Relaxed crystal structures

Mn2InWO6 (P1), relaxed in r2SCAN+U:
{"group": "P1", "cell": {"a": 5.343, "b": 5.371, "c": 5.637, "alpha": 61.64, "beta": 62.29, "gamma": 60.78}, "sites": [["Mn", "1a", 0, 0, 0], ["Mn", "1a", 0.4961, 0.5178, 0.4991], ["In", "1a", 0.7158, 0.7273, 0.8408], ["W", "1a", 0.2157, 0.2178, 0.356], ["O", "1a", 0.1077, 0.8432, 0.6421], ["O", "1a", 0.3289, 0.5889, 0.1485], ["O", "1a", 0.4199, 0.1179, 0.6231], ["O", "1a", 0.5863, 0.9455, 0.1541], ["O", "1a", 0.845, 0.4228, 0.635], ["O", "1a", 0.9751, 0.3175, 0.1455]]}

FeInWO6 (P312), relaxed in r2SCAN+U:
{"group": "P312", "cell": {"a": 5.109, "c": 4.597}, "sites": [["In", "1a", 0, 0, 0], ["Fe", "1d", "1/3", "2/3", 0.5], ["W", "1f", "2/3", "1/3", 0.5], ["O", "6l", 0.3594, 0.0142, 0.2699]]}
